Relaxed crystal structures

BaLaFeTiO6 (F-43m), relaxed in r2SCAN+U:
{"group": "F-43m", "cell": {"a": 7.932}, "sites": [["Ba", "4a", 0, 0, 0], ["La", "4b", 0.5, 0.5, 0.5], ["Fe", "4c", 0.25, 0.25, 0.25], ["Ti", "4d", 0.75, 0.75, 0.75], ["O", "24g", 0.5034, 0.25, 0.25]]}

LaFeO3 (Pnma), relaxed in r2SCAN+U:
{"group": "Pbnm", "cell": {"a": 5.558, "b": 5.588, "c": 7.868}, "sites": [["La", "4c", 0.9928, 0.0327, 0.25], ["Fe", "4b", 0, 0.5, 0], ["O", "4c", 0.0769, 0.4837, 0.25], ["O", "8d", 0.7161, 0.2846, 0.0411]]}

NaFeO2 (Pna21), relaxed in r2SCAN+U:
{"group": "Pna2_1", "cell": {"a": 5.692, "b": 7.106, "c": 5.373}, "sites": [["Na", "4a", 0.4234, 0.1223, 0.5], ["Fe", "4a", 0.0691, 0.1268, 0.0134], ["O", "4a", 0.3872, 0.1611, 0.9314], ["O", "4a", 0.0451, 0.0897, 0.3574]]}

NaFeO2 (I-42d), relaxed in r2SCAN+U:
{"group": "I-42d", "cell": {"a": 5.094, "c": 8.291}, "sites": [["Fe", "4a", 0, 0, 0], ["Na", "4b", 0, 0, 0.5], ["O", "8d", 0.1776, 0.25, 0.125]]}

FeAlO3 (R3c), relaxed in r2SCAN+U:
{"group": "R3c", "cell": {"a": 4.923, "c": 13.257}, "sites": [["Fe", "6a", 0, 0, 0.36], ["Al", "6a", 0, 0, 0.1513], ["O", "18b", 0.29, -0.0256, 0.2486]]}

NaBeFeO3 (Cc), relaxed in r2SCAN+U:
{"group": "Cc", "cell": {"a": 9.581, "b": 5.484, "c": 4.88, "beta": 90.29}, "sites": [["Na", "4a", 0, 0.6801, 0.26], ["Fe", "4a", 0.1828, 0.1767, 0.2862], ["Be", "4a", 0.8402, 0.1484, 0.2872], ["O", "4a", 0.2223, 0.1466, 0.6664], ["O", "4a", 0.8069, 0.1045, 0.6154], ["O", "4a", 0.9968, 0.2547, 0.2422]]}

KFeO2 (Ima2), relaxed in BEEF-vdW:
{"group": "Ima2", "cell": {"a": 5.878, "b": 7.989, "c": 5.667}, "sites": [["K", "4b", 0.25, 0.6317, 0.13], ["Fe", "4b", 0.25, 0.1287, 0.1088], ["O", "4a", 0, 0, 0.0184], ["O", "4b", 0.25, 0.1711, 0.4349]]}

NaFeO2 (Ima2), relaxed in BEEF-vdW:
{"group": "Ima2", "cell": {"a": 5.721, "b": 7.639, "c": 5.484}, "sites": [["Na", "4b", 0.25, 0.6029, 0.19], ["Fe", "4b", 0.25, 0.1311, 0.1357], ["O", "4a", 0, 0, 0.0144], ["O", "4b", 0.25, 0.1517, 0.4756]]}

KFeO2 (Ima2), relaxed in r2SCAN+U:
{"group": "Ima2", "cell": {"a": 5.81, "b": 7.933, "c": 5.561}, "sites": [["K", "4b", 0.25, 0.6317, 0.13], ["Fe", "4b", 0.25, 0.1289, 0.1072], ["O", "4a", 0, 0, 0.0099], ["O", "4b", 0.25, 0.1668, 0.4392]]}
